Relaxed structures from a DFT study of Al substituting for Si at the Σ9 (221)[1-10] symmetric tilt grain boundary in fluorite CoSi2

They can include metastable forms and reference structures, such as a clean host or a free molecule. Learned potentials proposed many of the starting structures, and made any amorphous part.

A periodic cell (AlCo84Si167), relaxed in r2SCAN with the first 42 atoms held:
252
Lattice="11.276 0 0 0 11.276 0 0 0 24.9794" pbc="T T T"
Si 0.94 6.16 0.242
Si 4.698 6.16 0.242
Si 8.457 6.16 0.242
Co 2.819 4.987 0.597
Co 6.578 4.987 0.597
Co 10.336 4.987 0.597
Si 0.94 3.656 0.816
Si 4.698 3.656 0.816
Si 8.457 3.656 0.816
Si 2.819 9.243 1.074
Si 6.578 9.243 1.074
Si 10.336 9.243 1.074
Co 0.94 8.095 1.354
Co 4.698 8.095 1.354
Co 8.457 8.095 1.354
Si 2.819 6.859 1.876
Si 6.578 6.859 1.876
Si 10.336 6.859 1.876
Si 0.94 1.265 1.994
Si 4.698 1.265 1.994
Si 8.457 1.265 1.994
Si 0.94 6.903 22.986
Si 4.698 6.903 22.986
Si 8.457 6.903 22.986
Si 2.819 1.221 23.104
Si 6.578 1.221 23.104
Si 10.336 1.221 23.104
Co 0.94 2.457 23.626
Co 4.698 2.457 23.626
Co 8.457 2.457 23.626
Si 2.819 3.605 23.905
Si 6.578 3.605 23.905
Si 10.336 3.605 23.905
Si 0.94 9.294 24.164
Si 4.698 9.294 24.164
Si 8.457 9.294 24.164
Co 2.819 10.625 24.382
Co 6.578 10.625 24.382
Co 10.336 10.625 24.382
Si 0.94 0.522 24.738
Si 4.698 0.522 24.738
Si 8.457 0.522 24.738
Co 2.82 0.001 2.105
Co 6.579 0.002 2.104
Co 10.337 0.002 2.104
Si 2.82 4.383 2.748
Si 6.579 4.384 2.748
Si 10.337 4.383 2.748
Si 0.941 9.982 2.715
Si 4.699 9.982 2.715
Si 8.458 9.982 2.715
Co 0.941 3.135 3.108
Co 4.699 3.136 3.11
Co 8.458 3.136 3.11
Si 2.821 1.871 3.571
Si 6.579 1.871 3.571
Si 10.338 1.871 3.571
Si 0.941 7.497 3.614
Si 4.7 7.498 3.614
Si 8.458 7.498 3.615
Co 2.821 6.265 4.072
Co 6.579 6.266 4.073
Co 10.338 6.265 4.071
Si 2.823 10.66 4.411
Si 6.582 10.661 4.41
Si 10.34 10.66 4.41
Si 0.942 5.003 4.497
Si 4.701 5.003 4.5
Si 8.459 5.003 4.5
Co 0.944 9.409 4.881
Co 4.704 9.41 4.882
Co 8.461 9.41 4.882
Si 0.946 2.522 5.354
Si 4.705 2.526 5.356
Si 8.463 2.525 5.356
Si 2.824 8.151 5.385
Si 6.583 8.15 5.388
Si 10.341 8.151 5.385
Co 2.827 1.258 5.759
Co 6.584 1.26 5.759
Co 10.342 1.258 5.758
Si 0.947 0.004 6.211
Si 4.706 0.005 6.213
Si 8.464 0.005 6.213
Si 2.825 5.631 6.267
Si 6.585 5.633 6.268
Si 10.346 5.631 6.267
Co 0.948 4.375 6.718
Co 4.706 4.38 6.726
Co 8.466 4.38 6.726
Si 2.828 3.111 7.128
Si 6.586 3.113 7.129
Si 10.344 3.111 7.128
Si 0.949 8.759 7.1
Si 4.707 8.76 7.098
Si 8.467 8.76 7.098
Co 2.829 7.5 7.599
Co 6.588 7.5 7.605
Co 10.346 7.499 7.598
Si 2.834 0.632 7.982
Si 6.59 0.636 7.982
Si 10.346 0.631 7.982
Si 0.95 6.247 8.079
Si 4.707 6.252 8.079
Si 8.469 6.251 8.079
Co 4.715 10.648 8.406
Co 8.465 10.648 8.406
Co 0.952 10.652 8.402
Si 0.953 3.752 8.904
Si 4.714 3.764 8.913
Si 8.469 3.764 8.912
Si 2.832 9.415 8.868
Si 6.59 9.412 8.871
Si 10.349 9.415 8.868
Co 2.838 2.494 9.374
Co 6.592 2.497 9.376
Co 10.345 2.494 9.374
Si 0.954 1.252 9.731
Si 4.714 1.25 9.737
Si 8.469 1.25 9.737
Si 2.837 6.929 9.774
Si 6.592 6.931 9.773
Si 10.347 6.929 9.774
Co 0.955 5.588 10.357
Co 4.721 5.63 10.386
Co 8.464 5.629 10.386
Si 2.841 4.368 10.489
Si 6.593 4.365 10.491
Si 10.345 4.368 10.489
Si 0.955 10.066 10.607
Si 4.731 10.066 10.605
Si 8.453 10.066 10.605
Co 6.593 8.819 11.136
Co 2.886 8.855 11.115
Co 10.3 8.854 11.114
Al 0.955 7.686 11.432
Si 4.718 7.665 11.414
Si 8.467 7.664 11.414
Si 2.837 1.989 11.677
Si 6.592 1.984 11.677
Si 10.346 1.988 11.677
Co 0.955 0.669 11.885
Co 4.716 0.655 11.892
Co 8.47 0.654 11.892
Si 2.829 10.765 12.246
Si 10.361 10.764 12.246
Si 6.595 10.755 12.252
Si 2.825 5.116 12.725
Si 6.592 5.109 12.726
Si 10.359 5.116 12.726
Co 4.714 6.281 13.085
Co 8.47 6.281 13.085
Co 0.954 6.259 13.152
Si 2.836 7.615 13.308
Si 6.592 7.614 13.305
Si 10.348 7.614 13.309
Si 0.954 2.033 13.566
Si 4.713 2.031 13.567
Si 8.472 2.031 13.567
Co 2.835 3.179 13.849
Co 6.592 3.178 13.846
Co 10.348 3.178 13.849
Si 0.952 4.398 14.385
Si 4.711 4.414 14.366
Si 8.469 4.414 14.366
Si 2.831 10.005 14.48
Si 6.586 10.009 14.484
Si 10.342 10.005 14.48
Co 0.947 11.268 14.583
Co 4.707 11.273 14.597
Co 8.464 11.273 14.597
Si 2.828 1.289 15.207
Si 6.587 1.292 15.209
Si 10.345 1.288 15.207
Si 4.709 6.89 15.235
Si 8.468 6.89 15.235
Si 0.95 6.896 15.271
Co 2.833 8.141 15.61
Co 6.587 8.138 15.598
Co 10.34 8.141 15.61
Si 2.831 3.775 16.11
Si 6.588 3.777 16.105
Si 10.345 3.775 16.11
Si 0.947 9.405 16.064
Si 4.708 9.405 16.067
Si 8.463 9.405 16.067
Co 0.949 5.004 16.578
Co 4.708 5.008 16.564
Co 8.466 5.008 16.564
Si 0.948 0.61 16.898
Si 4.707 0.612 16.903
Si 8.464 0.612 16.903
Si 2.829 6.271 16.999
Si 6.586 6.273 16.991
Si 10.343 6.271 16.999
Co 2.825 1.86 17.375
Co 6.584 1.864 17.376
Co 10.344 1.86 17.375
Si 6.584 8.749 17.846
Si 0.946 3.117 17.885
Si 4.704 3.122 17.88
Si 8.464 3.122 17.88
Si 2.826 8.751 17.851
Si 10.342 8.751 17.851
Co 0.945 10.017 18.253
Co 4.705 10.017 18.256
Co 8.461 10.017 18.256
Si 2.824 11.269 18.714
Si 6.582 11.272 18.713
Si 10.34 11.269 18.714
Si 0.945 5.643 18.767
Si 4.704 5.642 18.759
Si 8.463 5.642 18.759
Co 2.824 6.896 19.22
Co 6.582 6.896 19.216
Co 10.341 6.897 19.22
Si 2.823 2.512 19.591
Si 6.582 2.513 19.592
Si 10.34 2.512 19.591
Si 0.943 8.164 19.625
Si 4.703 8.163 19.625
Si 8.46 8.163 19.625
Co 0.943 3.772 20.098
Co 4.701 3.773 20.095
Co 8.461 3.773 20.095
Si 0.942 10.64 20.478
Si 4.701 10.64 20.479
Si 8.458 10.64 20.479
Si 2.821 5.023 20.57
Si 6.58 5.023 20.568
Si 10.338 5.023 20.57
Co 2.821 0.627 20.907
Co 6.579 0.629 20.908
Co 10.337 0.627 20.908
Si 0.94 1.858 21.366
Si 4.699 1.86 21.365
Si 8.457 1.86 21.365
Si 2.821 7.509 21.407
Si 6.579 7.508 21.405
Si 10.338 7.509 21.407
Co 0.94 8.774 21.87
Co 4.699 8.773 21.87
Co 8.457 8.773 21.87
Si 2.819 10.021 22.233
Si 6.577 10.021 22.233
Si 10.336 10.02 22.233
Si 0.941 4.344 22.264
Si 4.7 4.344 22.263
Si 8.458 4.345 22.263
Co 2.82 5.64 22.876
Co 6.578 5.64 22.875
Co 10.337 5.64 22.876

A slab (AlCo84Si167), relaxed in r2SCAN with the first 42 atoms held:
252
Lattice="11.276 0 0 0 11.276 0 0 0 37.57" pbc="T T F"
Si 0.838 6.887 16.794
Si 4.597 6.887 16.794
Si 8.356 6.887 16.794
Si 2.748 1.218 16.913
Si 6.507 1.218 16.913
Si 10.266 1.218 16.913
Co 0.875 2.453 17.428
Co 4.633 2.453 17.428
Co 8.392 2.453 17.428
Si 2.754 3.601 17.701
Si 6.513 3.601 17.701
Si 10.271 3.601 17.701
Si 0.875 9.292 17.97
Si 4.634 9.292 17.97
Si 8.392 9.292 17.97
Co 2.731 10.625 18.199
Co 6.49 10.625 18.199
Co 10.249 10.625 18.199
Si 0.838 0.519 18.541
Si 4.596 0.519 18.541
Si 8.355 0.519 18.541
Si 1.045 6.157 19.025
Si 4.804 6.157 19.025
Si 8.562 6.157 19.025
Co 2.91 4.987 19.367
Co 6.669 4.987 19.367
Co 10.427 4.987 19.367
Si 1.008 3.654 19.596
Si 4.766 3.654 19.596
Si 8.525 3.654 19.596
Si 2.888 9.239 19.865
Si 6.646 9.239 19.865
Si 10.405 9.239 19.865
Co 1.008 8.091 20.138
Co 4.767 8.091 20.138
Co 8.525 8.091 20.138
Si 2.893 6.856 20.653
Si 6.652 6.856 20.653
Si 10.41 6.856 20.653
Si 1.044 1.249 20.772
Si 4.803 1.249 20.772
Si 8.562 1.249 20.772
Si 2.747 5.024 6.491
Si 6.506 5.024 6.491
Si 10.265 5.024 6.491
Co 0.867 6.327 6.803
Co 4.626 6.327 6.803
Co 8.385 6.327 6.803
Si 2.747 7.514 7.316
Si 6.506 7.514 7.316
Si 10.264 7.514 7.316
Si 0.867 1.931 7.374
Si 4.626 1.931 7.374
Si 8.384 1.931 7.374
Co 2.746 3.149 7.702
Co 6.504 3.149 7.702
Co 10.263 3.149 7.702
Si 0.866 4.425 8.098
Si 4.625 4.425 8.098
Si 8.384 4.425 8.098
Si 2.746 10.045 8.156
Si 6.504 10.045 8.156
Si 10.263 10.045 8.156
Co 0.866 11.248 8.527
Co 4.624 11.248 8.527
Co 8.383 11.248 8.527
Si 6.504 1.25 8.993
Si 10.263 1.25 8.993
Si 2.745 1.25 8.993
Si 0.868 6.908 9.007
Si 4.627 6.908 9.007
Si 8.386 6.908 9.007
Co 2.747 8.147 9.487
Co 6.506 8.147 9.487
Co 10.265 8.147 9.487
Si 2.745 3.777 9.895
Si 6.504 3.777 9.895
Si 10.262 3.777 9.895
Si 0.867 9.398 9.898
Si 4.625 9.398 9.898
Si 8.384 9.398 9.898
Co 0.865 5.031 10.33
Co 4.624 5.031 10.33
Co 8.382 5.031 10.329
Si 0.863 0.619 10.741
Si 4.622 0.619 10.741
Si 8.381 0.62 10.741
Si 2.743 6.264 10.803
Si 6.502 6.264 10.803
Si 10.261 6.264 10.803
Co 2.741 1.88 11.198
Co 6.5 1.88 11.198
Co 10.259 1.88 11.198
Si 0.861 3.137 11.652
Si 4.62 3.137 11.652
Si 8.378 3.137 11.652
Si 2.74 8.769 11.698
Si 6.499 8.769 11.698
Si 10.258 8.769 11.698
Co 0.861 10.028 12.105
Co 4.62 10.028 12.105
Co 8.379 10.028 12.105
Si 2.741 0.001 12.517
Si 6.499 0.001 12.517
Si 10.258 0.001 12.517
Si 0.86 5.641 12.554
Si 4.619 5.641 12.554
Si 8.377 5.641 12.553
Co 2.738 6.886 13.026
Co 6.497 6.886 13.026
Co 10.256 6.886 13.026
Si 2.738 2.519 13.41
Si 6.496 2.519 13.41
Si 10.255 2.519 13.41
Si 0.857 8.155 13.44
Si 4.616 8.155 13.44
Si 8.374 8.155 13.439
Co 0.856 3.772 13.886
Co 4.615 3.772 13.886
Co 8.374 3.772 13.886
Si 0.859 10.637 14.316
Si 4.617 10.637 14.316
Si 8.376 10.637 14.316
Si 2.734 5.017 14.365
Si 6.492 5.017 14.365
Si 10.251 5.017 14.365
Co 2.738 0.627 14.717
Co 6.497 0.627 14.717
Co 10.255 0.627 14.717
Si 0.858 1.861 15.167
Si 4.617 1.861 15.167
Si 8.375 1.861 15.167
Si 2.726 7.503 15.214
Si 6.485 7.503 15.214
Si 10.244 7.503 15.214
Co 0.851 8.762 15.686
Co 4.61 8.763 15.686
Co 8.369 8.762 15.686
Si 2.732 10.015 16.049
Si 6.491 10.016 16.049
Si 10.25 10.016 16.049
Si 0.854 4.339 16.06
Si 4.613 4.34 16.06
Si 8.372 4.34 16.06
Co 2.722 5.629 16.668
Co 6.48 5.629 16.668
Co 10.239 5.629 16.668
Co 2.921 11.267 20.9
Co 6.68 11.268 20.896
Co 10.439 11.268 20.897
Si 2.91 4.377 21.517
Si 6.668 4.377 21.517
Si 10.428 4.377 21.517
Si 1.032 9.978 21.505
Si 4.79 9.978 21.505
Si 8.549 9.978 21.504
Co 1.033 3.124 21.88
Co 4.791 3.124 21.88
Co 8.55 3.124 21.88
Si 2.918 1.865 22.356
Si 6.676 1.865 22.351
Si 10.435 1.865 22.351
Si 1.026 7.499 22.398
Si 4.786 7.499 22.398
Si 8.544 7.498 22.398
Co 6.667 6.264 22.848
Co 10.424 6.264 22.848
Co 2.907 6.265 22.851
Si 1.029 4.998 23.25
Si 4.788 4.999 23.25
Si 8.547 4.998 23.249
Si 2.913 10.657 23.203
Si 6.672 10.655 23.198
Si 10.431 10.655 23.198
Co 1.035 9.411 23.679
Co 4.794 9.411 23.679
Co 8.553 9.411 23.676
Si 1.037 2.515 24.127
Si 4.795 2.515 24.127
Si 8.554 2.515 24.127
Si 2.914 8.161 24.149
Si 6.673 8.159 24.15
Si 10.431 8.159 24.149
Co 6.675 1.246 24.538
Co 10.434 1.246 24.538
Co 2.916 1.25 24.55
Si 1.037 0.002 25.013
Si 4.797 0.003 25.013
Si 8.555 0.002 25.012
Si 6.673 5.638 25.047
Si 10.434 5.638 25.047
Si 2.916 5.635 25.052
Co 1.039 4.386 25.458
Co 4.795 4.386 25.458
Co 8.555 4.39 25.46
Si 2.917 3.133 25.887
Si 6.676 3.131 25.869
Si 10.436 3.131 25.869
Si 1.036 8.776 25.913
Si 4.799 8.777 25.913
Si 8.555 8.779 25.908
Co 2.919 7.522 26.361
Co 6.682 7.522 26.361
Co 10.432 7.522 26.36
Si 2.921 0.623 26.769
Si 6.682 0.623 26.759
Si 10.435 0.622 26.759
Si 1.041 6.262 26.807
Si 4.798 6.261 26.807
Si 8.558 6.256 26.82
Co 1.042 10.669 27.238
Co 4.802 10.669 27.239
Co 8.559 10.664 27.237
Si 1.037 3.761 27.681
Si 4.809 3.761 27.681
Si 8.561 3.758 27.67
Si 2.922 9.415 27.668
Si 6.681 9.414 27.672
Si 10.44 9.414 27.671
Co 2.924 2.489 28.1
Co 6.69 2.499 28.07
Co 10.434 2.499 28.07
Si 1.032 1.266 28.567
Si 4.817 1.266 28.567
Si 8.562 1.264 28.564
Si 2.922 6.883 28.584
Si 6.707 6.901 28.562
Si 10.413 6.902 28.562
Co 8.56 5.605 29.039
Co 0.991 5.653 29.009
Co 4.851 5.653 29.009
Si 6.673 4.396 29.421
Si 10.447 4.395 29.42
Al 2.922 4.407 29.545
Si 1.037 10.064 29.473
Si 4.808 10.064 29.473
Si 8.56 10.062 29.468
Co 2.922 8.809 29.86
Co 6.684 8.784 29.867
Co 10.436 8.785 29.866
Si 6.689 1.886 30.248
Si 10.434 1.885 30.249
Si 1.052 7.578 30.185
Si 4.793 7.578 30.186
Si 8.56 7.565 30.204
Si 2.924 1.801 30.251
Co 1.021 0.675 30.774
Co 4.826 0.675 30.775
Co 8.561 0.686 30.771
Si 2.924 10.669 31.092
Si 6.695 10.651 31.083
Si 10.428 10.651 31.083

A slab (AlCo84Si167), relaxed in r2SCAN with the first 42 atoms held:
252
Lattice="11.276 0 0 0 11.276 0 0 0 37.57" pbc="T T F"
Si 0.838 6.887 16.794
Si 4.597 6.887 16.794
Si 8.356 6.887 16.794
Si 2.748 1.218 16.913
Si 6.507 1.218 16.913
Si 10.266 1.218 16.913
Co 0.875 2.453 17.428
Co 4.633 2.453 17.428
Co 8.392 2.453 17.428
Si 2.754 3.601 17.701
Si 6.513 3.601 17.701
Si 10.271 3.601 17.701
Si 0.875 9.292 17.97
Si 4.634 9.292 17.97
Si 8.392 9.292 17.97
Co 2.731 10.625 18.199
Co 6.49 10.625 18.199
Co 10.249 10.625 18.199
Si 0.838 0.519 18.541
Si 4.596 0.519 18.541
Si 8.355 0.519 18.541
Si 1.045 6.157 19.025
Si 4.804 6.157 19.025
Si 8.562 6.157 19.025
Co 2.91 4.987 19.367
Co 6.669 4.987 19.367
Co 10.427 4.987 19.367
Si 1.008 3.654 19.596
Si 4.766 3.654 19.596
Si 8.525 3.654 19.596
Si 2.888 9.239 19.865
Si 6.646 9.239 19.865
Si 10.405 9.239 19.865
Co 1.008 8.091 20.138
Co 4.767 8.091 20.138
Co 8.525 8.091 20.138
Si 2.893 6.856 20.653
Si 6.652 6.856 20.653
Si 10.41 6.856 20.653
Si 1.044 1.249 20.772
Si 4.803 1.249 20.772
Si 8.562 1.249 20.772
Si 2.748 5.023 6.49
Si 6.506 5.023 6.49
Si 10.265 5.023 6.49
Co 0.868 6.327 6.802
Co 4.626 6.327 6.802
Co 8.385 6.327 6.802
Si 2.747 7.514 7.315
Si 6.506 7.514 7.315
Si 10.265 7.514 7.315
Si 0.867 1.931 7.373
Si 4.626 1.931 7.373
Si 8.385 1.931 7.373
Co 2.746 3.149 7.701
Co 6.505 3.149 7.701
Co 10.263 3.149 7.701
Si 0.867 4.425 8.097
Si 4.625 4.425 8.097
Si 8.384 4.425 8.097
Si 2.746 10.044 8.155
Si 6.505 10.044 8.155
Si 10.263 10.044 8.155
Co 0.866 11.247 8.526
Co 4.625 11.247 8.526
Co 8.383 11.247 8.526
Si 2.746 1.25 8.992
Si 6.504 1.25 8.992
Si 10.263 1.25 8.992
Si 0.869 6.907 9.006
Si 4.627 6.907 9.006
Si 8.386 6.907 9.006
Co 2.748 8.147 9.487
Co 6.506 8.147 9.487
Co 10.265 8.147 9.487
Si 2.745 3.777 9.893
Si 6.504 3.777 9.893
Si 10.263 3.777 9.893
Si 0.867 9.398 9.897
Si 4.625 9.398 9.897
Si 8.384 9.398 9.897
Co 0.865 5.03 10.329
Co 4.624 5.03 10.329
Co 8.383 5.03 10.329
Si 0.864 0.619 10.74
Si 4.622 0.619 10.74
Si 8.381 0.619 10.74
Si 2.744 6.263 10.802
Si 6.502 6.263 10.802
Si 10.261 6.263 10.802
Co 2.742 1.879 11.197
Co 6.5 1.879 11.197
Co 10.259 1.879 11.197
Si 0.861 3.136 11.652
Si 4.62 3.136 11.652
Si 8.379 3.136 11.652
Si 2.74 8.769 11.697
Si 6.499 8.769 11.697
Si 10.258 8.769 11.697
Co 0.862 10.028 12.105
Co 4.62 10.028 12.105
Co 8.379 10.028 12.105
Si 2.741 0.001 12.517
Si 6.499 0.001 12.517
Si 10.258 0.001 12.517
Si 0.86 5.641 12.553
Si 4.619 5.641 12.553
Si 8.377 5.641 12.553
Co 2.739 6.886 13.025
Co 6.497 6.886 13.025
Co 10.256 6.886 13.025
Si 2.738 2.519 13.409
Si 6.497 2.519 13.409
Si 10.255 2.519 13.409
Si 0.857 8.155 13.439
Si 4.616 8.155 13.439
Si 8.375 8.155 13.439
Co 0.857 3.771 13.885
Co 4.615 3.771 13.886
Co 8.374 3.771 13.885
Si 0.859 10.637 14.316
Si 4.618 10.637 14.316
Si 8.376 10.637 14.316
Si 2.734 5.017 14.365
Si 6.493 5.017 14.365
Si 10.251 5.017 14.364
Co 2.738 0.627 14.717
Co 6.497 0.627 14.717
Co 10.255 0.627 14.717
Si 0.858 1.861 15.167
Si 4.617 1.861 15.167
Si 8.375 1.861 15.167
Si 2.727 7.503 15.214
Si 6.485 7.503 15.214
Si 10.244 7.503 15.214
Co 0.852 8.762 15.686
Co 4.61 8.762 15.686
Co 8.369 8.762 15.686
Si 2.732 10.016 16.049
Si 6.491 10.016 16.049
Si 10.25 10.016 16.049
Si 0.854 4.339 16.059
Si 4.613 4.34 16.06
Si 8.372 4.339 16.059
Co 2.722 5.629 16.667
Co 6.481 5.629 16.667
Co 10.239 5.629 16.667
Co 2.921 11.267 20.898
Co 6.68 11.267 20.898
Co 10.438 11.267 20.898
Si 2.909 4.376 21.517
Si 6.668 4.378 21.517
Si 10.427 4.376 21.517
Si 1.031 9.978 21.504
Si 4.79 9.978 21.507
Si 8.549 9.978 21.507
Co 1.033 3.123 21.881
Co 4.793 3.124 21.881
Co 8.549 3.124 21.881
Si 2.918 1.864 22.354
Si 6.677 1.863 22.354
Si 10.435 1.864 22.354
Si 1.027 7.495 22.397
Si 4.786 7.5 22.4
Si 8.544 7.5 22.399
Co 2.908 6.263 22.847
Co 6.666 6.266 22.849
Co 10.424 6.263 22.847
Si 1.03 4.997 23.25
Si 4.789 4.999 23.249
Si 8.546 4.999 23.249
Si 2.913 10.655 23.202
Si 6.672 10.655 23.203
Si 10.432 10.656 23.202
Co 1.035 9.406 23.673
Co 4.793 9.411 23.682
Co 8.553 9.411 23.682
Si 1.037 2.516 24.128
Si 4.796 2.516 24.128
Si 8.554 2.516 24.128
Si 2.915 8.155 24.154
Si 6.673 8.159 24.157
Si 10.43 8.155 24.154
Co 2.916 1.249 24.544
Co 6.675 1.246 24.544
Co 10.434 1.249 24.544
Si 1.037 0.001 25.007
Si 4.794 0.002 25.02
Si 8.556 0.002 25.02
Si 2.917 5.634 25.046
Si 6.675 5.643 25.048
Si 10.433 5.633 25.046
Co 1.038 4.388 25.461
Co 4.8 4.392 25.461
Co 8.551 4.392 25.46
Si 2.919 3.131 25.872
Si 6.677 3.129 25.869
Si 10.433 3.132 25.872
Si 1.038 8.746 25.897
Si 4.797 8.775 25.915
Si 8.557 8.775 25.915
Co 2.922 7.508 26.365
Co 6.678 7.519 26.369
Co 10.434 7.508 26.365
Si 2.917 0.628 26.777
Si 6.68 0.624 26.768
Si 10.443 0.629 26.777
Si 1.041 6.252 26.828
Si 4.802 6.259 26.828
Si 8.555 6.259 26.827
Co 1.043 10.61 27.201
Co 4.805 10.665 27.244
Co 8.558 10.665 27.244
Si 1.044 3.761 27.676
Si 4.829 3.779 27.67
Si 8.535 3.78 27.669
Si 2.928 9.408 27.673
Si 6.682 9.413 27.678
Si 10.436 9.408 27.672
Co 2.977 2.548 28.087
Co 6.683 2.507 28.083
Co 10.388 2.548 28.088
Al 1.045 1.265 28.576
Si 4.809 1.265 28.57
Si 8.558 1.265 28.57
Si 2.928 6.894 28.574
Si 6.681 6.895 28.574
Si 10.434 6.893 28.574
Co 1.043 5.624 29.046
Co 4.808 5.619 29.046
Co 8.553 5.619 29.046
Si 2.921 4.426 29.404
Si 6.681 4.407 29.428
Si 10.442 4.427 29.404
Si 1.044 10.066 29.477
Si 4.803 10.065 29.477
Si 8.561 10.065 29.476
Co 2.925 8.79 29.87
Co 6.681 8.786 29.872
Co 10.438 8.79 29.869
Si 1.044 7.577 30.195
Si 4.801 7.571 30.203
Si 8.564 7.571 30.203
Si 2.93 1.865 30.262
Si 6.683 1.878 30.26
Si 10.436 1.865 30.262
Co 4.806 0.687 30.777
Co 8.559 0.687 30.777
Co 1.044 0.671 30.863
Si 2.924 10.655 31.094
Si 6.683 10.657 31.085
Si 10.442 10.655 31.094
